Relaxed structures from a DFT study of an O vacancy holding one H in amorphous In-Ga-Zn oxide (In:Ga:Zn = 2:1:1)

They can include metastable forms and reference structures, such as a clean host or a free molecule. Learned potentials proposed many of the starting structures, and made any amorphous part.

A periodic cell (Ga18HIn36O98Zn18, charge +1), relaxed in r2SCAN:
171
Lattice="12.996 0 0 0 12.996 0 0 0 12.996" pbc="T T T"
O 3.441 1.087 0.035
O 10.413 2.311 0.118
O 2.988 6.266 0.148
O 5.254 8.544 0.091
Zn 4.274 11.778 0.23
O 10.967 12.554 0.247
In 10.444 6.463 0.385
In 7.338 8.619 0.508
O 8.39 12.639 0.502
In 12.082 3.562 0.923
O 5.615 12.967 0.991
In 4.821 6.744 1.14
Ga 9.773 0.758 1.201
Zn 8.765 3.793 1.195
O 1.061 10.479 1.244
Zn 5.968 3.907 1.277
Zn 2.524 4.466 1.307
O 8.927 7.564 1.257
Ga 2.53 9.11 1.442
O 0.6 5.05 1.456
O 8.245 1.992 1.601
O 10.431 4.706 1.772
O 1.218 0.439 1.871
O 1.15 7.865 1.897
O 7.07 10.201 1.901
O 3.686 10.733 1.866
Zn 7.105 12.099 1.934
In 4.198 1.24 2.001
O 11.504 7.325 2.068
O 6.431 7.516 2.379
O 2.745 2.897 2.517
O 4.153 5.274 2.467
O 3.778 8.174 2.496
O 7.39 4.505 2.557
In 12.733 9.403 2.563
O 10.776 10.11 2.594
O 12.16 2.482 2.808
O 5.476 2.644 2.8
In 5.329 9.558 2.759
In 2.071 11.806 2.799
O 10.097 0.356 3.005
In 9.806 8.275 2.958
In 0.096 6.325 3.123
Ga 7.199 6.164 3.34
In 1.112 1.954 3.422
In 7.394 2.166 3.509
O 6.901 0.067 3.627
Ga 10.153 4.9 3.577
Zn 4.121 3.725 3.687
O 3.306 0.362 3.754
Zn 3.583 6.614 3.802
Zn 10.214 11.509 3.769
Ga 10.822 1.808 3.865
O 8.989 6.296 3.956
O 0.955 10.591 3.964
O 9.539 3.217 4.191
O 11.74 5.272 4.401
O 1.78 6.074 4.369
O 12.772 8.123 4.406
O 5.872 10.154 4.691
O 9.584 8.763 4.931
O 6.347 6.441 5.007
Ga 6.799 11.808 4.974
O 0.93 0.572 5.219
O 0.989 3.151 5.205
O 8.63 11.537 5.267
O 4.168 4.421 5.414
O 3.608 7.748 5.383
O 11.409 11.269 5.387
O 7.13 2.753 5.548
Ga 2.825 0.503 5.563
O 10.92 1.393 5.649
In 1.55 7.912 5.642
In 11.493 9.051 5.803
In 0.478 11.538 5.811
Zn 8.843 6.966 5.867
In 5.52 8.379 5.876
In 2.126 4.677 5.953
O 2.675 11.756 6.14
In 6.15 4.726 6.2
Ga 11.889 5.567 6.229
Zn 10.209 12.655 6.248
Zn 12.799 2.039 6.291
O 5.763 12.533 6.343
In 9.352 3.196 6.388
Zn 8.813 9.965 6.373
O 10.742 6.956 6.593
O 7.543 8.441 6.667
O 0.521 9.457 6.65
In 5.849 1.604 6.786
O 0.553 6.235 6.771
O 3.697 1.537 6.858
O 8.258 5.075 6.873
O 11.334 3.991 6.959
In 4.256 11.444 7.432
O 4.666 9.426 7.505
O 10.426 9.544 7.598
O 5.526 3.65 7.884
O 9.505 12.278 7.948
O 2.419 4.667 8.007
O 12.811 11.758 8.06
O 12.738 1.783 8.191
O 9.725 2.413 8.242
O 5.587 7.095 8.288
Zn 10.536 7.732 8.348
O 7.138 1.401 8.403
Ga 7.197 8.053 8.429
O 2.23 8.062 8.536
In 3.518 2.991 8.622
In 1.171 9.987 8.554
Ga 11.458 3.098 8.732
Zn 8.565 5.286 8.806
In 1.091 6.175 8.848
Ga 4.076 8.254 8.871
O 2.387 11.686 8.9
In 10.94 11.142 8.951
O 8.772 7.252 9.065
In 0.895 0.324 9.188
In 8.961 0.775 9.331
O 5.111 11.778 9.326
Zn 5.306 5.554 9.45
O 12.647 4.496 9.518
O 12.094 7.203 9.507
Zn 6.014 0.372 9.611
Zn 6.693 2.986 9.619
O 7.509 9.418 9.564
O 9.987 4.68 9.938
O 4.956 1.908 9.953
O 2.056 2.056 9.966
O 7.048 4.88 10.081
O 4.087 4.341 10.315
O 4.321 9.529 10.283
O 0.053 9.909 10.281
Zn 3.517 11.404 10.429
O 11.156 2.486 10.537
Ga 11.404 5.699 10.528
O 10.347 9.73 10.513
O 10.344 12.596 10.507
O 4.1 6.97 10.568
In 6.44 10.683 10.732
Ga 8.803 8.443 10.769
O 8.234 2.189 10.935
O 1.4 5.848 10.945
Ga 11.787 8.554 10.892
O 7.365 12.63 10.867
In 0.872 3.555 10.988
O 0.335 12.806 11.201
Ga 9.644 3.341 11.318
Ga 3.181 5.508 11.443
O 10.345 7.292 11.415
In 4.097 2.576 11.71
O 7.538 7.379 11.69
Ga 4.067 8.426 11.723
In 11.599 0.893 11.762
Ga 7.319 5.572 11.819
O 8.189 9.909 12.041
In 0.971 10.294 12.135
In 9.537 11.457 12.103
O 2.637 11.672 12.099
H 5.367 11.019 12.161
O 11.941 5.282 12.303
O 2.551 3.826 12.371
O 8.862 4.7 12.469
O 12.709 8.455 12.47
In 7.102 1.036 12.574
O 0.191 2.301 12.572
O 2.488 8.828 12.566
In 1.496 0.558 12.802
O 5.877 2.655 12.777
O 5.897 5.376 12.964
In 0.868 6.776 12.987

A periodic cell (Ga18HIn36O98Zn18, charge +1), relaxed in HSE06:
171
Lattice="12.996 0 0 0 12.996 0 0 0 12.996" pbc="T T T"
O 3.382 1.122 0.012
In 0.875 6.731 0.01
O 10.395 2.374 0.066
O 2.982 6.25 0.14
O 5.285 8.498 0.067
Zn 4.249 11.697 0.245
O 10.845 12.629 0.232
In 10.479 6.502 0.405
In 7.362 8.62 0.485
O 8.304 12.735 0.59
In 12.073 3.591 0.891
O 5.532 12.949 0.987
In 4.825 6.735 1.136
Ga 9.732 0.839 1.22
Zn 5.908 3.942 1.311
Zn 8.723 3.886 1.258
Zn 2.523 4.454 1.304
O 8.956 7.6 1.258
O 1.07 10.452 1.25
O 0.605 5.054 1.471
Ga 2.55 9.078 1.473
O 8.283 2.07 1.682
O 10.438 4.744 1.774
O 7.027 10.206 1.845
O 1.213 0.428 1.856
O 1.162 7.855 1.909
O 3.681 10.684 1.896
In 4.149 1.255 1.964
Zn 7.021 12.102 1.962
O 11.523 7.329 2.098
O 4.167 5.247 2.442
O 6.445 7.517 2.367
O 2.718 2.887 2.522
O 3.808 8.135 2.503
O 7.332 4.532 2.582
In 12.769 9.399 2.587
O 10.83 10.111 2.6
O 12.17 2.505 2.771
O 5.44 2.613 2.81
In 5.35 9.516 2.766
In 2.08 11.804 2.779
In 9.832 8.299 2.945
O 10.125 0.399 2.999
In 0.128 6.336 3.139
In 1.095 1.942 3.416
Ga 7.193 6.186 3.365
In 7.339 2.152 3.519
O 6.875 0.065 3.65
Ga 10.189 4.958 3.575
O 3.305 0.348 3.725
Zn 4.1 3.708 3.692
Zn 10.311 11.561 3.721
Zn 3.618 6.579 3.839
Ga 10.833 1.861 3.85
O 8.985 6.309 3.963
O 0.978 10.61 3.958
O 9.581 3.283 4.197
O 11.759 5.328 4.418
O 1.795 6.079 4.392
O 12.81 8.139 4.426
O 5.903 10.139 4.678
O 9.615 8.756 4.904
O 6.307 6.439 5.009
Ga 6.806 11.806 4.992
O 0.96 0.569 5.212
O 1.003 3.141 5.193
O 8.635 11.555 5.264
O 4.153 4.473 5.395
O 3.612 7.78 5.386
O 11.452 11.298 5.36
Ga 2.856 0.503 5.542
O 7.119 2.756 5.534
O 10.956 1.424 5.617
In 1.57 7.915 5.668
In 11.512 9.081 5.783
In 0.515 11.541 5.802
Zn 8.877 6.971 5.883
In 5.516 8.396 5.887
In 2.115 4.665 5.957
In 6.144 4.714 6.186
Ga 11.905 5.622 6.247
O 2.699 11.775 6.157
Zn 10.227 12.678 6.205
Zn 12.808 2.039 6.285
In 9.381 3.295 6.33
Zn 8.8 9.946 6.297
O 5.784 12.521 6.373
O 10.767 7.006 6.625
O 7.535 8.433 6.659
O 0.544 9.477 6.652
O 3.744 1.542 6.822
In 5.902 1.587 6.817
O 0.58 6.248 6.788
O 8.25 5.103 6.864
O 11.361 4.043 6.963
O 4.67 9.45 7.504
O 10.403 9.6 7.507
In 4.264 11.462 7.457
O 5.54 3.608 7.852
O 9.585 12.415 7.943
O 2.39 4.624 8.005
O 12.799 11.734 8.096
O 12.712 1.772 8.186
O 9.676 2.547 8.17
O 5.577 7.117 8.3
O 7.185 1.368 8.437
Zn 10.537 7.832 8.379
Ga 7.204 8.046 8.423
O 2.232 8.062 8.528
In 3.547 2.976 8.601
In 1.164 9.998 8.562
Ga 11.439 3.1 8.719
Zn 8.595 5.267 8.824
In 1.101 6.169 8.853
Ga 4.069 8.268 8.851
In 10.887 11.142 8.915
O 2.378 11.692 8.898
O 8.772 7.238 9.047
In 0.872 0.32 9.178
In 9.104 0.911 9.316
O 5.11 11.791 9.355
Zn 5.313 5.588 9.489
O 12.118 7.129 9.507
Zn 6.686 2.976 9.622
O 12.606 4.405 9.589
O 7.487 9.395 9.58
Zn 6.108 0.341 9.653
O 2.079 2.04 9.916
O 4.983 1.876 9.962
O 9.974 4.646 10.021
O 7.045 4.879 10.078
O 4.092 4.325 10.297
O 4.3 9.518 10.28
O 10.4 9.527 10.255
O 0.135 9.851 10.324
O 10.908 2.272 10.408
Zn 3.496 11.415 10.432
O 10.288 12.508 10.512
Ga 11.4 5.666 10.565
O 4.095 6.955 10.57
In 6.387 10.627 10.725
Ga 8.842 8.419 10.753
O 1.413 5.8 10.918
Ga 11.839 8.498 10.868
O 8.16 2.15 10.966
In 0.941 3.527 10.959
O 7.314 12.54 11.02
O 0.316 12.854 11.184
Ga 9.584 3.296 11.382
Ga 3.19 5.492 11.439
O 10.374 7.258 11.435
In 11.567 0.873 11.745
In 4.097 2.563 11.688
O 7.572 7.374 11.69
Ga 4.082 8.407 11.719
Ga 7.315 5.575 11.821
O 8.286 9.877 12.025
In 9.317 11.617 12.116
O 2.614 11.663 12.108
In 1.01 10.218 12.165
H 5.357 10.889 12.195
O 11.954 5.288 12.343
O 2.566 3.815 12.359
O 0.144 2.317 12.512
O 8.809 4.681 12.492
O 12.738 8.387 12.461
In 7.006 1.036 12.593
O 2.537 8.817 12.601
In 1.463 0.56 12.791
O 5.808 2.64 12.847
O 5.877 5.377 12.942

A periodic cell (Ga18HIn36O98Zn18, charge -1), relaxed in r2SCAN:
171
Lattice="12.996 0 0 0 12.996 0 0 0 12.996" pbc="T T T"
O 2.999 6.14 0.139
O 10.392 2.283 0.153
O 5.492 2.399 0.151
O 5.376 8.541 0.207
Zn 4.04 11.852 0.162
O 11.003 12.548 0.238
O 3.132 0.811 0.422
In 10.491 6.441 0.393
In 7.423 8.588 0.549
O 8.409 12.631 0.456
O 5.609 12.757 0.834
In 12.075 3.526 0.964
In 4.822 6.725 1.069
O 1.127 10.374 1.129
Ga 9.761 0.748 1.185
Zn 8.732 3.784 1.199
O 9.012 7.549 1.271
Zn 5.84 3.924 1.366
Zn 2.579 4.354 1.352
Ga 2.595 9.05 1.387
O 8.171 1.969 1.536
O 0.641 4.982 1.484
O 10.426 4.701 1.743
O 1.194 7.797 1.803
O 3.73 10.68 1.823
Zn 7.119 11.97 1.818
O 0.86 0.271 2.011
In 4.415 1.2 2.029
O 7.208 10.102 2.021
O 11.584 7.335 2.06
O 6.459 7.45 2.338
O 4.281 5.179 2.415
O 7.379 4.511 2.498
O 3.805 8.091 2.474
In 12.813 9.391 2.526
O 2.804 2.864 2.61
O 10.845 10.121 2.55
In 5.367 9.474 2.73
In 2.108 11.759 2.71
O 12.173 2.476 2.818
O 10.036 0.381 3.002
In 9.878 8.293 2.958
O 5.536 2.578 3.053
In 0.18 6.347 3.155
Ga 7.229 6.141 3.328
In 1.138 1.874 3.404
In 7.491 2.009 3.518
O 6.827 12.952 3.482
Ga 10.169 4.892 3.556
O 3.286 0.311 3.664
Zn 4.169 3.711 3.797
Zn 3.675 6.56 3.847
Zn 10.23 11.494 3.751
Ga 10.839 1.805 3.861
O 9.027 6.307 3.922
O 0.954 10.605 3.896
O 9.572 3.215 4.138
O 11.752 5.283 4.359
O 1.849 6.08 4.381
O 12.9 8.13 4.464
O 5.861 10.13 4.669
O 9.664 8.823 4.913
Ga 6.825 11.762 4.89
O 6.459 6.546 4.997
O 0.902 3.139 5.113
O 8.671 11.576 5.191
O 1 0.562 5.277
O 3.667 7.853 5.308
O 4.171 4.708 5.396
O 11.441 11.271 5.362
Ga 2.908 0.432 5.512
O 10.963 1.372 5.636
O 7.429 2.356 5.564
In 0.523 11.534 5.731
Zn 8.822 7.06 5.8
In 11.582 9.057 5.807
In 2.072 4.611 5.888
In 1.65 7.842 5.89
In 5.546 8.402 5.919
O 2.766 11.653 6.024
Ga 11.803 5.54 6.192
Zn 12.814 2.023 6.267
O 5.827 12.492 6.279
Zn 10.275 12.657 6.275
In 9.255 3.14 6.385
Zn 8.925 10.078 6.396
In 6.045 5.111 6.474
O 10.708 6.974 6.545
O 7.615 8.609 6.629
O 3.77 1.565 6.681
In 5.898 1.585 6.736
O 0.472 6.087 6.725
O 0.609 9.55 6.733
O 8.228 5.05 6.847
O 11.159 4.024 6.972
In 4.325 11.421 7.344
O 4.674 9.366 7.627
O 10.52 9.564 7.603
O 5.573 3.551 7.752
O 2.22 4.393 7.918
O 5.952 6.824 7.886
O 9.481 12.197 7.927
O 12.729 11.956 8.016
O 2.266 7.554 8.057
O 12.677 1.954 8.166
O 9.63 2.34 8.27
Zn 10.57 7.733 8.306
Ga 7.25 8.107 8.352
O 6.979 1.329 8.505
In 1.14 10.425 8.578
In 3.63 3.15 8.684
Ga 11.321 3.155 8.727
Zn 8.542 5.353 8.749
O 2.383 12.235 8.721
In 1.066 5.977 8.802
Ga 3.614 8.475 8.876
In 10.974 11.154 9.006
In 0.862 0.591 9.145
O 8.817 7.307 9.053
O 5.085 11.694 9.239
In 8.79 0.679 9.306
O 12.591 4.492 9.549
O 12.089 7.176 9.47
Zn 6.667 3.082 9.567
Zn 5.404 6.069 9.6
O 7.445 9.405 9.589
Zn 5.728 0.419 9.728
O 9.951 4.696 9.893
O 2.685 9.787 9.858
O 2.129 2.174 10.042
O 4.967 2.18 10.049
O 7.039 4.968 10.05
O 4.097 4.798 10.071
O 12.822 10.056 10.185
O 4.497 7.688 10.311
Zn 3.393 11.787 10.32
Ga 11.372 5.713 10.529
O 10.214 12.605 10.514
O 11.094 2.551 10.556
O 10.276 9.714 10.555
Ga 8.756 8.472 10.747
Ga 11.772 8.551 10.812
In 6.331 10.69 10.816
O 7.179 12.646 10.893
O 8.118 2.219 10.994
In 0.822 3.533 11.041
O 1.477 5.701 10.95
O 0.24 0.004 11.086
H 4.301 0.117 11.239
Ga 9.557 3.358 11.274
O 10.389 7.271 11.429
Ga 3.228 5.264 11.547
In 11.487 0.928 11.718
O 7.589 7.359 11.719
Ga 4.47 9.012 11.672
In 3.845 2.004 11.802
Ga 7.328 5.562 11.813
In 1.217 9.989 11.873
O 2.429 11.674 12.039
O 8.166 9.925 12.078
In 9.586 11.394 12.142
O 12.925 8.319 12.227
O 11.983 5.261 12.302
O 2.678 3.646 12.382
O 8.864 4.69 12.462
O 2.826 8.813 12.538
In 7.025 1.043 12.6
O 0.172 2.295 12.628
O 5.863 5.297 12.879
In 1.173 0.32 12.956
In 0.876 6.612 12.971

A periodic cell (Ga18HIn36O98Zn18, charge -1), relaxed in HSE06:
171
Lattice="12.996 0 0 0 12.996 0 0 0 12.996" pbc="T T T"
O 5.523 2.411 0.086
O 2.999 6.181 0.115
Zn 4.028 11.879 0.125
O 5.378 8.505 0.173
O 10.95 12.518 0.222
O 10.435 2.24 0.274
O 3.124 0.859 0.391
In 10.526 6.479 0.405
In 7.421 8.583 0.534
O 8.378 12.647 0.461
O 5.569 12.794 0.864
In 12.077 3.53 0.998
In 4.828 6.716 1.068
O 1.122 10.356 1.15
Ga 9.754 0.72 1.22
Zn 8.783 3.742 1.179
Zn 5.88 3.903 1.333
O 9.052 7.609 1.258
Zn 2.573 4.351 1.362
Ga 2.604 9.047 1.379
O 0.643 4.996 1.497
O 8.17 1.957 1.571
O 10.433 4.725 1.74
O 1.209 7.795 1.825
O 3.724 10.682 1.799
Zn 7.082 11.988 1.818
O 0.889 0.285 1.996
In 4.364 1.208 2.033
O 7.164 10.114 1.968
O 11.602 7.329 2.09
O 6.474 7.443 2.314
O 4.238 5.193 2.408
O 7.394 4.512 2.473
O 3.823 8.101 2.458
O 2.794 2.846 2.625
In 12.843 9.375 2.56
O 10.894 10.102 2.585
In 5.361 9.485 2.705
In 2.107 11.757 2.677
O 12.199 2.487 2.853
O 10.075 0.368 3.021
O 5.528 2.576 3.008
In 9.906 8.292 2.961
In 0.192 6.347 3.175
Ga 7.225 6.131 3.314
In 1.143 1.858 3.429
In 7.463 2.002 3.517
O 6.855 12.945 3.5
Ga 10.172 4.901 3.553
O 3.287 0.279 3.661
Zn 4.181 3.724 3.78
Zn 3.643 6.583 3.831
Zn 10.283 11.492 3.761
Ga 10.848 1.813 3.871
O 9.017 6.305 3.919
O 0.998 10.603 3.891
O 9.595 3.227 4.155
O 11.748 5.304 4.365
O 1.843 6.065 4.405
O 12.93 8.135 4.5
O 5.879 10.112 4.644
O 9.71 8.793 4.911
Ga 6.86 11.74 4.883
O 6.399 6.51 4.96
O 0.934 3.102 5.144
O 8.697 11.539 5.182
O 1.028 0.525 5.291
O 3.654 7.869 5.3
O 4.163 4.667 5.412
O 11.49 11.26 5.375
Ga 2.933 0.403 5.516
O 10.986 1.361 5.634
O 7.429 2.353 5.554
In 0.573 11.5 5.721
Zn 8.86 7.035 5.806
In 11.606 9.061 5.826
In 2.08 4.593 5.894
In 1.657 7.83 5.923
In 5.555 8.37 5.866
O 2.805 11.642 6.075
Ga 11.809 5.539 6.2
Zn 12.819 1.995 6.282
O 5.874 12.468 6.274
Zn 10.316 12.64 6.283
In 9.248 3.165 6.378
Zn 8.933 10.029 6.359
In 6.028 5.103 6.469
O 3.812 1.548 6.644
O 10.729 6.975 6.57
O 7.612 8.569 6.599
In 5.913 1.57 6.733
O 0.478 6.07 6.739
O 8.214 5.057 6.822
O 0.632 9.564 6.765
O 11.149 4.032 6.973
In 4.411 11.359 7.304
O 4.741 9.318 7.602
O 10.516 9.572 7.59
O 5.571 3.544 7.749
O 2.222 4.38 7.92
O 5.971 6.793 7.886
O 9.479 12.232 7.926
O 2.295 7.505 8.042
O 12.664 11.955 8.084
O 12.656 1.964 8.186
O 9.607 2.381 8.265
Zn 10.575 7.751 8.324
Ga 7.225 8.121 8.332
O 6.968 1.308 8.5
In 1.109 10.474 8.617
In 3.626 3.156 8.692
Ga 11.311 3.174 8.731
Zn 8.512 5.395 8.727
In 1.072 5.96 8.804
Ga 3.62 8.473 8.842
O 2.295 12.283 8.768
O 8.802 7.335 9.038
In 10.921 11.162 9.01
In 0.804 0.616 9.198
O 5.057 11.691 9.21
In 8.794 0.708 9.282
O 12.097 7.184 9.487
Zn 6.633 3.073 9.56
O 12.584 4.488 9.574
Zn 5.398 6.061 9.595
O 7.418 9.405 9.58
Zn 5.725 0.399 9.727
O 9.956 4.743 9.846
O 2.711 9.8 9.78
O 4.935 2.155 10.026
O 2.116 2.199 10.066
O 4.104 4.785 10.087
O 7.045 4.96 10.054
O 4.488 7.69 10.287
O 12.856 10.049 10.254
Zn 3.36 11.779 10.298
Ga 11.379 5.729 10.545
O 10.283 9.701 10.514
O 10.17 12.624 10.518
O 11.019 2.563 10.572
Ga 8.749 8.48 10.732
Ga 11.783 8.554 10.831
In 6.298 10.683 10.798
O 1.478 5.691 10.944
O 7.147 12.623 10.916
O 8.092 2.205 10.958
O 0.177 0.075 11.131
Ga 9.473 3.416 11.149
In 0.834 3.554 11.058
H 4.33 0.087 11.274
O 10.392 7.279 11.437
Ga 3.226 5.274 11.549
O 7.61 7.352 11.722
Ga 4.456 8.995 11.657
In 11.421 0.961 11.759
In 3.855 2.031 11.79
Ga 7.325 5.564 11.816
In 1.181 10.011 11.937
O 2.381 11.701 12.037
O 8.172 9.915 12.058
In 9.526 11.423 12.124
O 11.987 5.296 12.317
O 12.914 8.306 12.265
O 2.7 3.666 12.4
O 8.845 4.649 12.432
O 2.813 8.849 12.525
In 7.002 1.024 12.592
O 0.164 2.351 12.634
In 1.169 0.386 12.943
O 5.864 5.302 12.881
In 0.881 6.614 12.987

A periodic cell (Ga18HIn36O98Zn18, charge +1), relaxed in r2SCAN:
171
Lattice="12.996 0 0 0 12.996 0 0 0 12.996" pbc="T T T"
H 4.947 9.412 0.065
Zn 4.399 11.749 0.071
O 3.408 1.469 0.197
O 10.482 2.184 0.326
O 10.966 12.441 0.255
In 10.736 6.708 0.389
O 8.384 12.547 0.526
In 7.408 8.558 0.589
O 5.559 0.011 0.94
In 12.065 3.593 0.948
In 4.817 6.745 0.928
Zn 8.911 3.668 1.083
Zn 6.093 3.844 1.171
O 9.147 7.744 1.249
Ga 9.777 0.642 1.261
Ga 2.418 9.261 1.333
O 0.9 10.569 1.26
Zn 2.465 4.295 1.355
O 0.644 5.124 1.461
O 8.213 1.926 1.568
O 10.445 4.813 1.679
O 6.639 10.197 1.671
O 3.574 10.826 1.819
O 1.179 0.556 1.894
O 1.229 7.902 1.915
Zn 7.026 12.067 1.891
In 4.211 1.25 2.107
O 6.451 7.398 2.147
O 3.851 8.259 2.104
O 3.934 5.392 2.277
O 11.613 7.38 2.252
O 7.468 4.491 2.437
O 2.758 2.922 2.699
In 12.755 9.403 2.682
O 10.807 10.13 2.674
O 5.496 2.731 2.767
In 1.969 11.889 2.777
O 12.171 2.552 2.853
In 5.077 9.722 2.912
O 10.126 0.332 3.056
In 9.879 8.281 3.064
Ga 7.236 6.131 3.228
In 0.174 6.345 3.233
In 1.092 1.974 3.515
In 7.416 2.185 3.479
Ga 10.143 4.91 3.494
Zn 3.441 6.859 3.531
O 6.874 0.056 3.568
Zn 4.212 3.937 3.627
O 3.327 0.293 3.791
Ga 10.827 1.826 3.864
O 8.997 6.323 3.907
Zn 10.27 11.509 3.862
O 0.963 10.645 4.002
O 9.539 3.227 4.127
O 11.711 5.27 4.357
O 1.887 6.131 4.427
O 12.913 8.15 4.557
O 5.949 10.181 4.706
O 6.375 6.461 4.862
O 3.683 8.163 4.966
O 9.666 8.767 5.021
Ga 6.87 11.848 4.959
O 0.903 3.173 5.238
O 0.979 0.548 5.316
O 8.681 11.552 5.259
O 4.223 4.498 5.41
O 7.208 2.678 5.534
O 11.456 11.242 5.491
Ga 2.87 0.429 5.611
O 10.917 1.382 5.646
In 1.69 7.907 5.825
In 5.604 8.294 5.777
In 2.16 4.625 5.928
Zn 8.862 6.982 5.859
In 11.581 9.015 5.932
In 0.523 11.513 5.898
Ga 11.809 5.479 6.193
O 2.749 11.681 6.219
Zn 12.754 2.058 6.339
In 6.113 4.916 6.313
O 5.798 12.526 6.314
Zn 10.26 12.665 6.31
In 9.272 3.147 6.363
Zn 8.878 10.009 6.429
O 10.73 6.908 6.63
O 0.481 6.047 6.671
O 7.578 8.502 6.657
O 3.719 1.539 6.835
In 5.859 1.625 6.757
O 8.248 5.085 6.8
O 0.625 9.513 6.85
O 11.233 3.92 6.933
In 4.406 11.308 7.371
O 4.826 9.243 7.537
O 10.452 9.505 7.668
O 5.535 3.594 7.875
O 5.79 6.739 7.851
O 2.321 7.516 7.863
O 9.455 12.163 7.942
O 2.344 4.455 7.979
O 12.657 1.814 8.235
O 9.642 2.325 8.231
O 12.752 11.801 8.192
O 7.024 1.257 8.428
Zn 10.488 7.681 8.386
Ga 7.08 8.056 8.375
In 3.487 2.873 8.636
Ga 3.826 8.156 8.646
Ga 11.343 3.101 8.738
Zn 8.49 5.337 8.724
In 0.996 6.001 8.701
In 1.19 10.203 8.758
In 10.914 11.105 9.018
O 2.309 11.993 9.015
O 8.686 7.285 9.057
Zn 5.342 5.476 9.25
In 0.816 0.448 9.284
In 8.869 0.663 9.304
O 5.077 11.55 9.315
O 12.57 4.485 9.492
O 12.076 7.203 9.508
Zn 5.882 0.23 9.631
Zn 6.645 2.887 9.606
O 7.178 9.237 9.745
O 9.972 4.664 9.755
O 3.041 9.445 9.875
O 4.871 1.827 9.98
O 7.045 4.824 10.029
O 1.99 2.139 10.115
O 4.135 4.353 10.246
O 4.169 7.094 10.186
O 12.959 9.918 10.443
Zn 3.481 11.459 10.446
Ga 11.338 5.693 10.513
O 10.302 12.585 10.533
O 11.084 2.504 10.591
O 10.262 9.681 10.572
O 8.194 2.1 10.846
O 1.421 5.877 10.792
Ga 8.665 8.365 10.776
Ga 11.733 8.505 10.922
O 7.286 12.572 10.892
In 0.805 3.683 11.031
Ga 9.501 3.37 11.079
In 6.299 10.648 11.051
Ga 3.199 5.547 11.243
O 10.246 7.179 11.345
O 0.284 12.826 11.343
Ga 3.526 8.379 11.444
In 4.151 2.709 11.734
In 11.515 0.916 11.843
Ga 7.281 5.479 11.781
O 7.528 7.28 11.845
O 8.142 9.857 12.092
In 9.55 11.362 12.111
O 11.982 5.21 12.248
In 0.836 10.764 12.154
O 2.664 11.944 12.158
O 2.608 4.075 12.399
O 8.782 4.529 12.353
O 5.141 8.619 12.533
O 2.236 9.158 12.481
In 7.132 0.985 12.56
O 0.189 2.4 12.583
O 6.012 2.677 12.639
O 3.102 6.778 12.631
O 12.41 8.12 12.594
In 1.553 0.776 12.828
O 5.768 5.286 12.829
In 0.929 6.776 12.994
